Relaxed point defects in NaPd5 (P6/mmm)

Each is one defect in a periodic cell, named by the atoms that it adds and removes. Nearby atoms may have rearranged, and its site needn't be the most stable one. Unless it was free, the lattice is the bulk crystal's, which may come from another functional.

One Pd vacancy (Na8Pd39), relaxed in r2SCAN:
47
Lattice="-2.6335 4.5614 -8.7975 2.6335 -4.5614 -8.7975 -5.2671 -9.1228 0" pbc="T T T"
Pd -3.967 -6.839 -15.473
Pd -1.313 -2.285 -15.384
Pd -2.667 -7.622 -13.196
Pd -5.275 -6.087 -13.249
Na -2.632 -4.561 -13.212
Pd 0.04 -3.018 -13.178
Pd -2.63 -1.518 -13.196
Na -0.002 -0.001 -13.196
Pd -1.317 -6.858 -11.012
Pd -6.58 -6.84 -11.004
Pd -3.958 -6.847 -11.01
Pd -5.275 -4.566 -11.01
Pd 0.006 -4.563 -10.998
Pd -3.964 -2.273 -11.012
Pd -1.315 -2.275 -10.998
Pd -2.635 0.005 -11.008
Pd -3.936 -11.395 -10.903
Pd -2.639 -9.139 -10.92
Na -2.635 -13.585 -8.797
Na -5.182 -9.174 -8.797
Na -0.095 -9.178 -8.797
Pd -2.637 -7.51 -8.797
Pd -5.277 -6.088 -8.797
Pd 0.007 -6.102 -8.797
Na -2.632 -4.561 -8.797
Pd -5.189 -3.09 -8.797
Pd -0.077 -3.085 -8.797
Pd -2.648 -1.504 -8.797
Pd -2.629 1.523 -8.797
Pd -3.936 -11.395 -6.692
Pd -2.639 -9.139 -6.675
Pd -1.317 -6.858 -6.583
Pd -6.58 -6.84 -6.591
Pd -3.958 -6.847 -6.585
Pd -5.275 -4.566 -6.585
Pd 0.006 -4.563 -6.597
Pd -3.964 -2.273 -6.583
Pd -1.315 -2.275 -6.597
Pd -2.635 0.005 -6.587
Pd -2.667 -7.622 -4.399
Na -2.632 -4.561 -4.383
Pd 0.04 -3.018 -4.417
Pd -2.63 -1.518 -4.399
Na -0.002 -0.001 -4.399
Pd -5.275 -6.087 -4.346
Pd -1.313 -2.285 -2.211
Pd -3.967 -6.839 -2.122
